Relaxed structures: Ti6Ga2C

In Ti6Ga2C, every Ti atom was replaced by Fe, Nb or Hf. Each began in the structure of Ti6Ga2C, and the atoms and the lattice relaxed within its symmetry.

Ti6Ga2C (P4/mmm), relaxed in r2SCAN-L (VASP):
{"group": "P4/mmm", "cell": {"a": 4.127, "c": 7.984}, "sites": [["C", "1a", 0, 0, 0], ["Ga", "2h", 0.5, 0.5, 0.251], ["Ti", "2e", 0, 0.5, 0.5], ["Ti", "2f", 0, 0.5, 0], ["Ti", "2g", 0, 0, 0.265]]}

Ti6Ga2C (P4/mmm), relaxed in HSE12s (our DFT code):
{"group": "P4/mmm", "cell": {"a": 4.107, "c": 8.002}, "sites": [["C", "1a", 0, 0, 0], ["Ga", "2h", 0.5, 0.5, 0.2504], ["Ti", "2e", 0, 0.5, 0.5], ["Ti", "2f", 0, 0.5, 0], ["Ti", "2g", 0, 0, 0.2637]]}

Fe6Ga2C (P4/mmm), spin-polarized, relaxed in r2SCAN (our DFT code):
{"group": "P4/mmm", "cell": {"a": 3.777, "c": 7.279}, "sites": [["C", "1a", 0, 0, 0], ["Fe", "2e", 0, 0.5, 0.5], ["Fe", "2f", 0, 0.5, 0], ["Fe", "2g", 0, 0, 0.2716], ["Ga", "2h", 0.5, 0.5, 0.2552]]}

Fe6Ga2C (P4/mmm), spin-polarized, relaxed in HSE06 (our DFT code):
{"group": "P4/mmm", "cell": {"a": 3.88, "c": 7.301}, "sites": [["C", "1a", 0, 0, 0], ["Fe", "2e", 0, 0.5, 0.5], ["Fe", "2f", 0, 0.5, 0], ["Fe", "2g", 0, 0, 0.2731], ["Ga", "2h", 0.5, 0.5, 0.2517]]}

Fe6Ga2C (P4/mmm), spin-polarized, relaxed in HSE12s (our DFT code) (doubtful):
{"group": "P4/mmm", "cell": {"a": 3.969, "c": 7.462}, "sites": [["C", "1a", 0, 0, 0], ["Fe", "2e", 0, 0.5, 0.5], ["Fe", "2f", 0, 0.5, 0], ["Fe", "2g", 0, 0, 0.2756], ["Ga", "2h", 0.5, 0.5, 0.2572]]}

Nb6Ga2C (P4/mmm), relaxed in PBEsol (our DFT code):
{"group": "P4/mmm", "cell": {"a": 4.366, "c": 7.462}, "sites": [["C", "1a", 0, 0, 0], ["Ga", "2h", 0.5, 0.5, 0.2518], ["Nb", "2e", 0, 0.5, 0.5], ["Nb", "2f", 0, 0.5, 0], ["Nb", "2g", 0, 0, 0.2801]]}

Nb6Ga2C (P4/mmm), relaxed in HSE06 (our DFT code):
{"group": "P4/mmm", "cell": {"a": 4.385, "c": 7.501}, "sites": [["C", "1a", 0, 0, 0], ["Ga", "2h", 0.5, 0.5, 0.2535], ["Nb", "2e", 0, 0.5, 0.5], ["Nb", "2f", 0, 0.5, 0], ["Nb", "2g", 0, 0, 0.2787]]}

Nb6Ga2C (P4/mmm), relaxed in HSE12s (our DFT code):
{"group": "P4/mmm", "cell": {"a": 4.379, "c": 7.509}, "sites": [["C", "1a", 0, 0, 0], ["Ga", "2h", 0.5, 0.5, 0.2538], ["Nb", "2e", 0, 0.5, 0.5], ["Nb", "2f", 0, 0.5, 0], ["Nb", "2g", 0, 0, 0.2779]]}

Hf6Ga2C (P4/mmm), relaxed in r2SCAN-L (VASP):
{"group": "P4/mmm", "cell": {"a": 4.42, "c": 8.571}, "sites": [["C", "1a", 0, 0, 0], ["Ga", "2h", 0.5, 0.5, 0.2516], ["Hf", "2e", 0, 0.5, 0.5], ["Hf", "2f", 0, 0.5, 0], ["Hf", "2g", 0, 0, 0.2626]]}

Hf6Ga2C (P4/mmm), relaxed in HSE06 (our DFT code):
{"group": "P4/mmm", "cell": {"a": 4.43, "c": 8.617}, "sites": [["C", "1a", 0, 0, 0], ["Ga", "2h", 0.5, 0.5, 0.2512], ["Hf", "2e", 0, 0.5, 0.5], ["Hf", "2f", 0, 0.5, 0], ["Hf", "2g", 0, 0, 0.2613]]}

Hf6Ga2C (P4/mmm), relaxed in HSE12s (our DFT code):
{"group": "P4/mmm", "cell": {"a": 4.435, "c": 8.635}, "sites": [["C", "1a", 0, 0, 0], ["Ga", "2h", 0.5, 0.5, 0.2517], ["Hf", "2e", 0, 0.5, 0.5], ["Hf", "2f", 0, 0.5, 0], ["Hf", "2g", 0, 0, 0.2605]]}

Hf6Ga2C (P4/mmm), held on the lattice of Ti6Ga2C, relaxed in HSE06 (our DFT code):
{"group": "P4/mmm", "cell": {"a": 4.112, "c": 7.989}, "sites": [["C", "1a", 0, 0, 0], ["Ga", "2h", 0.5, 0.5, 0.2503], ["Hf", "2e", 0, 0.5, 0.5], ["Hf", "2f", 0, 0.5, 0], ["Hf", "2g", 0, 0, 0.2669]]}

Hf6Ga2C (P4/mmm), held on the lattice of Ti6Ga2C, relaxed in HSE12s (our DFT code):
{"group": "P4/mmm", "cell": {"a": 4.107, "c": 8.003}, "sites": [["C", "1a", 0, 0, 0], ["Ga", "2h", 0.5, 0.5, 0.2505], ["Hf", "2e", 0, 0.5, 0.5], ["Hf", "2f", 0, 0.5, 0], ["Hf", "2g", 0, 0, 0.2661]]}
